Relaxed structures from a DFT study of GaCl3 adsorbed on bare Ir(111)

They can include metastable forms and reference structures, such as a clean host or a free molecule. Learned potentials proposed many of the starting structures, and made any amorphous part.

A slab (Cl3GaIr64), relaxed in r2SCAN+rVV10 with the first 32 atoms held:
68
Lattice="10.8437 0 0 -5.4218 9.3909 0 0 0 28" pbc="T T F"
Ir 0 1.565 5
Ir 2.711 1.565 5
Ir 5.422 1.565 5
Ir 8.133 1.565 5
Ir -1.355 3.913 5
Ir 1.355 3.913 5
Ir 4.066 3.913 5
Ir 6.777 3.913 5
Ir -2.711 6.261 5
Ir 0 6.261 5
Ir 2.711 6.261 5
Ir 5.422 6.261 5
Ir -4.066 8.608 5
Ir -1.355 8.608 5
Ir 1.355 8.608 5
Ir 4.066 8.608 5
Ir 1.355 0.783 7.213
Ir 4.066 0.783 7.213
Ir 6.777 0.783 7.213
Ir 9.488 0.783 7.213
Ir 0 3.13 7.213
Ir 2.711 3.13 7.213
Ir 5.422 3.13 7.213
Ir 8.133 3.13 7.213
Ir -1.355 5.478 7.213
Ir 1.355 5.478 7.213
Ir 4.066 5.478 7.213
Ir 6.777 5.478 7.213
Ir -2.711 7.826 7.213
Ir 0 7.826 7.213
Ir 2.711 7.826 7.213
Ir 5.422 7.826 7.213
Ir 1.369 2.343 9.387
Ir 4.076 2.339 9.409
Ir 6.783 2.348 9.379
Ir 9.487 2.344 9.389
Ir 0.004 4.697 9.388
Ir 2.725 4.684 9.414
Ir 5.408 4.679 9.421
Ir 8.13 4.69 9.389
Ir -4.062 7.038 9.388
Ir 1.357 7.046 9.397
Ir 4.07 7.034 9.39
Ir -1.349 7.062 9.419
Ir -5.417 9.386 9.388
Ir -2.698 9.386 9.404
Ir 0 9.384 9.405
Ir 2.712 9.389 9.387
Ir 2.668 1.571 11.544
Ir -0.002 1.563 11.558
Ir 5.464 1.563 11.563
Ir 8.152 1.565 11.561
Ir -1.355 3.914 11.562
Ir 1.328 3.913 11.556
Ir 4.066 3.908 11.65
Ir 6.807 3.918 11.558
Ir -2.716 6.249 11.558
Ir 0.008 6.247 11.564
Ir 2.711 6.273 11.563
Ir 5.426 6.27 11.56
Ir -4.09 8.597 11.557
Ir -1.365 8.607 11.645
Ir 1.382 8.591 11.56
Ir 4.069 8.607 11.56
Ga 5.245 1.558 13.94
Cl 3.942 3.588 14.065
Cl -1.49 8.936 14.066
Cl 6.398 1.561 15.725

A slab (Cl3GaIr64), relaxed in r2SCAN+rVV10 with the first 32 atoms held:
68
Lattice="10.8437 0 0 -5.4218 9.3909 0 0 0 28" pbc="T T F"
Ir 0 1.565 5
Ir 2.711 1.565 5
Ir 5.422 1.565 5
Ir 8.133 1.565 5
Ir -1.355 3.913 5
Ir 1.355 3.913 5
Ir 4.066 3.913 5
Ir 6.777 3.913 5
Ir -2.711 6.261 5
Ir 0 6.261 5
Ir 2.711 6.261 5
Ir 5.422 6.261 5
Ir -4.066 8.608 5
Ir -1.355 8.608 5
Ir 1.355 8.608 5
Ir 4.066 8.608 5
Ir 1.355 0.783 7.213
Ir 4.066 0.783 7.213
Ir 6.777 0.783 7.213
Ir 9.488 0.783 7.213
Ir 0 3.13 7.213
Ir 2.711 3.13 7.213
Ir 5.422 3.13 7.213
Ir 8.133 3.13 7.213
Ir -1.355 5.478 7.213
Ir 1.355 5.478 7.213
Ir 4.066 5.478 7.213
Ir 6.777 5.478 7.213
Ir -2.711 7.826 7.213
Ir 0 7.826 7.213
Ir 2.711 7.826 7.213
Ir 5.422 7.826 7.213
Ir 1.357 2.347 9.383
Ir 4.075 2.347 9.383
Ir 6.79 2.349 9.383
Ir -1.352 2.361 9.408
Ir -2.71 4.694 9.424
Ir -0.009 4.71 9.44
Ir 2.717 4.692 9.39
Ir 5.433 4.695 9.387
Ir -1.356 7.03 9.392
Ir 1.355 7.039 9.39
Ir 4.079 7.034 9.392
Ir 6.779 7.033 9.383
Ir -5.413 9.388 9.387
Ir -2.683 9.373 9.416
Ir 0.006 9.388 9.394
Ir 2.696 9.379 9.417
Ir 0.013 1.547 11.555
Ir 2.71 1.574 11.559
Ir 5.421 1.599 11.556
Ir 8.133 1.554 11.552
Ir -1.326 3.883 11.641
Ir 1.385 3.898 11.558
Ir 4.059 3.904 11.562
Ir 6.741 3.877 11.605
Ir 0.018 6.233 11.575
Ir 2.745 6.24 11.556
Ir -2.728 6.295 11.59
Ir 5.403 6.274 11.572
Ir -4.078 8.618 11.56
Ir -1.394 8.634 11.589
Ir 1.403 8.63 11.589
Ir 4.084 8.613 11.561
Cl 0.027 7.829 13.474
Ga 7.42 5.109 13.652
Cl -1.398 3.941 14.081
Cl 6.584 5.602 15.54

A slab (Cl3GaIr64), relaxed in rev-vdW-DF2 with the first 32 atoms held:
68
Lattice="10.9141 0 0 -5.4571 9.4519 0 0 0 28.182" pbc="T T F"
Ir 0 1.575 5.033
Ir 2.729 1.575 5.033
Ir 5.457 1.575 5.033
Ir 8.186 1.575 5.033
Ir -1.364 3.938 5.033
Ir 1.364 3.938 5.033
Ir 4.092 3.938 5.033
Ir 6.821 3.938 5.033
Ir -2.729 6.302 5.033
Ir 0 6.302 5.033
Ir 2.729 6.302 5.033
Ir 5.457 6.302 5.033
Ir -4.092 8.664 5.033
Ir -1.364 8.664 5.033
Ir 1.364 8.664 5.033
Ir 4.092 8.664 5.033
Ir 1.364 0.788 7.26
Ir 4.092 0.788 7.26
Ir 6.821 0.788 7.26
Ir 9.55 0.788 7.26
Ir 0 3.15 7.26
Ir 2.729 3.15 7.26
Ir 5.457 3.15 7.26
Ir 8.186 3.15 7.26
Ir -1.364 5.514 7.26
Ir 1.364 5.514 7.26
Ir 4.092 5.514 7.26
Ir 6.821 5.514 7.26
Ir -2.729 7.877 7.26
Ir 0 7.877 7.26
Ir 2.729 7.877 7.26
Ir 5.457 7.877 7.26
Ir 0.005 0.003 9.446
Ir 4.092 2.361 9.447
Ir 6.828 2.36 9.446
Ir 5.461 4.723 9.445
Ir -4.08 7.083 9.447
Ir 4.089 7.082 9.446
Ir 0.004 9.445 9.447
Ir 2.729 9.446 9.449
Ir -1.357 2.378 9.475
Ir 1.364 2.378 9.476
Ir -2.712 4.72 9.466
Ir 0.003 4.72 9.514
Ir 2.72 4.72 9.465
Ir -1.357 7.078 9.452
Ir 1.364 7.078 9.45
Ir -2.721 9.448 9.451
Ir 0.003 1.542 11.631
Ir 2.745 1.549 11.632
Ir 5.461 1.57 11.634
Ir 8.175 1.55 11.629
Ir 4.122 3.933 11.625
Ir 6.795 3.932 11.625
Ir -2.753 6.328 11.628
Ir 2.752 6.325 11.626
Ir 5.457 6.304 11.633
Ir -4.098 8.664 11.637
Ir -1.363 8.67 11.635
Ir 1.367 8.668 11.636
Ir 4.097 8.664 11.637
Ir -1.404 3.918 11.704
Ir 1.409 3.917 11.705
Ir 0.003 6.333 11.689
Ga 0.001 5.77 14.047
Cl -1.689 4.038 14.115
Cl 1.672 4.023 14.119
Cl 0.004 6.752 15.957

A slab (Cl3GaIr64), relaxed in vdW-DF2 with the first 32 atoms held:
68
Lattice="11.2731 0 0 -5.6365 9.7628 0 0 0 29.1088" pbc="T T F"
Ir 0 1.627 5.198
Ir 2.818 1.627 5.198
Ir 5.637 1.627 5.198
Ir 8.455 1.627 5.198
Ir -1.409 4.068 5.198
Ir 1.409 4.068 5.198
Ir 4.227 4.068 5.198
Ir 7.045 4.068 5.198
Ir -2.818 6.509 5.198
Ir 0 6.509 5.198
Ir 2.818 6.509 5.198
Ir 5.637 6.509 5.198
Ir -4.227 8.949 5.198
Ir -1.409 8.949 5.198
Ir 1.409 8.949 5.198
Ir 4.227 8.949 5.198
Ir 1.409 0.814 7.499
Ir 4.227 0.814 7.499
Ir 7.045 0.814 7.499
Ir 9.864 0.814 7.499
Ir 0 3.254 7.499
Ir 2.818 3.254 7.499
Ir 5.637 3.254 7.499
Ir 8.455 3.254 7.499
Ir -1.409 5.695 7.499
Ir 1.409 5.695 7.499
Ir 4.227 5.695 7.499
Ir 7.045 5.695 7.499
Ir -2.818 8.136 7.499
Ir 0 8.136 7.499
Ir 2.818 8.136 7.499
Ir 5.637 8.136 7.499
Ir 0.003 0.009 9.749
Ir 7.052 2.439 9.75
Ir 5.638 4.88 9.748
Ir -4.214 7.319 9.749
Ir 4.219 7.317 9.747
Ir 4.224 2.44 9.751
Ir -1.402 2.464 9.788
Ir 1.405 2.465 9.79
Ir -2.8 4.878 9.774
Ir 0.001 4.878 9.834
Ir 2.802 4.876 9.774
Ir -1.399 7.309 9.76
Ir 1.402 7.308 9.759
Ir -2.811 9.761 9.756
Ir 0.002 9.756 9.751
Ir 2.816 9.759 9.754
Ir 0.002 1.59 12.01
Ir 2.838 1.593 12.01
Ir 5.641 1.623 12.013
Ir 8.443 1.595 12.008
Ir 4.265 4.066 12.001
Ir 7.01 4.063 12
Ir -2.852 6.545 12.001
Ir 2.849 6.542 11.999
Ir 5.635 6.514 12.011
Ir -4.236 8.951 12.016
Ir -1.408 8.957 12.015
Ir 1.412 8.956 12.016
Ir 4.234 8.95 12.016
Ir -1.463 4.045 12.094
Ir 1.469 4.043 12.095
Ir 0.004 6.553 12.105
Ga -0.006 6.04 14.536
Cl -1.746 4.215 14.585
Cl 1.724 4.206 14.591
Cl -0.007 6.98 16.515

A slab (Cl3GaIr64), relaxed in rev-vdW-DF2 with the first 32 atoms held:
68
Lattice="10.9141 0 0 -5.4571 9.4519 0 0 0 28.182" pbc="T T F"
Ir 0 1.575 5.033
Ir 2.729 1.575 5.033
Ir 5.457 1.575 5.033
Ir 8.186 1.575 5.033
Ir -1.364 3.938 5.033
Ir 1.364 3.938 5.033
Ir 4.092 3.938 5.033
Ir 6.821 3.938 5.033
Ir -2.729 6.302 5.033
Ir 0 6.302 5.033
Ir 2.729 6.302 5.033
Ir 5.457 6.302 5.033
Ir -4.092 8.664 5.033
Ir -1.364 8.664 5.033
Ir 1.364 8.664 5.033
Ir 4.092 8.664 5.033
Ir 1.364 0.788 7.26
Ir 4.092 0.788 7.26
Ir 6.821 0.788 7.26
Ir 9.55 0.788 7.26
Ir 0 3.15 7.26
Ir 2.729 3.15 7.26
Ir 5.457 3.15 7.26
Ir 8.186 3.15 7.26
Ir -1.364 5.514 7.26
Ir 1.364 5.514 7.26
Ir 4.092 5.514 7.26
Ir 6.821 5.514 7.26
Ir -2.729 7.877 7.26
Ir 0 7.877 7.26
Ir 2.729 7.877 7.26
Ir 5.457 7.877 7.26
Ir 1.365 2.363 9.443
Ir 4.099 2.363 9.444
Ir 6.832 2.367 9.446
Ir 2.733 4.723 9.449
Ir 5.466 4.726 9.45
Ir 6.822 7.081 9.445
Ir -5.45 9.45 9.446
Ir -1.362 2.377 9.469
Ir -2.728 4.725 9.483
Ir -0.01 4.74 9.5
Ir -1.366 7.078 9.456
Ir 1.363 7.085 9.452
Ir 4.104 7.082 9.452
Ir -2.703 9.436 9.476
Ir 0.005 9.449 9.455
Ir 2.713 9.441 9.475
Ir 0.012 1.558 11.631
Ir 2.726 1.585 11.635
Ir 5.454 1.608 11.631
Ir 8.185 1.566 11.627
Ir 1.393 3.924 11.634
Ir 4.084 3.931 11.638
Ir 0.017 6.272 11.649
Ir 2.761 6.282 11.632
Ir 5.436 6.316 11.648
Ir -4.107 8.676 11.636
Ir 4.109 8.669 11.637
Ir -1.337 3.909 11.712
Ir 6.785 3.904 11.678
Ir -2.746 6.336 11.663
Ir -1.406 8.693 11.661
Ir 1.412 8.688 11.662
Cl 0.026 7.878 13.558
Ga 7.413 5.175 13.75
Cl -1.42 3.976 14.151
Cl 6.618 5.659 15.682

A slab (Cl3GaIr64), relaxed in vdW-DF2 with the first 32 atoms held:
68
Lattice="11.2731 0 0 -5.6365 9.7628 0 0 0 29.1088" pbc="T T F"
Ir 0 1.627 5.198
Ir 2.818 1.627 5.198
Ir 5.637 1.627 5.198
Ir 8.455 1.627 5.198
Ir -1.409 4.068 5.198
Ir 1.409 4.068 5.198
Ir 4.227 4.068 5.198
Ir 7.045 4.068 5.198
Ir -2.818 6.509 5.198
Ir 0 6.509 5.198
Ir 2.818 6.509 5.198
Ir 5.637 6.509 5.198
Ir -4.227 8.949 5.198
Ir -1.409 8.949 5.198
Ir 1.409 8.949 5.198
Ir 4.227 8.949 5.198
Ir 1.409 0.814 7.499
Ir 4.227 0.814 7.499
Ir 7.045 0.814 7.499
Ir 9.864 0.814 7.499
Ir 0 3.254 7.499
Ir 2.818 3.254 7.499
Ir 5.637 3.254 7.499
Ir 8.455 3.254 7.499
Ir -1.409 5.695 7.499
Ir 1.409 5.695 7.499
Ir 4.227 5.695 7.499
Ir 7.045 5.695 7.499
Ir -2.818 8.136 7.499
Ir 0 8.136 7.499
Ir 2.818 8.136 7.499
Ir 5.637 8.136 7.499
Ir 0.004 0.001 9.747
Ir 1.406 2.442 9.745
Ir 4.233 2.442 9.747
Ir 7.044 7.311 9.749
Ir -1.41 2.462 9.778
Ir 7.055 2.452 9.753
Ir -0.018 4.904 9.822
Ir 2.821 4.88 9.752
Ir 5.648 4.883 9.755
Ir 8.451 4.882 9.796
Ir -1.418 7.307 9.767
Ir 1.402 7.318 9.757
Ir 4.236 7.315 9.754
Ir -2.788 9.744 9.785
Ir 2.79 9.75 9.79
Ir 0.002 9.761 9.762
Ir 0.014 1.601 12.006
Ir 2.814 1.641 12.014
Ir 8.449 1.619 12.005
Ir 5.632 1.666 12.01
Ir 1.449 4.053 12.012
Ir 4.218 4.058 12.019
Ir 0.019 6.471 12.028
Ir 2.855 6.484 12.007
Ir 5.603 6.534 12.023
Ir -4.248 8.961 12.017
Ir -1.471 8.989 12.037
Ir 1.469 8.98 12.044
Ir 4.246 8.958 12.015
Ir -1.363 4.024 12.102
Ir 6.999 4.031 12.08
Ir -2.844 6.552 12.059
Cl 0.074 8.121 14.062
Ga 7.677 5.339 14.203
Cl -1.456 4.095 14.632
Cl 6.856 5.842 16.172
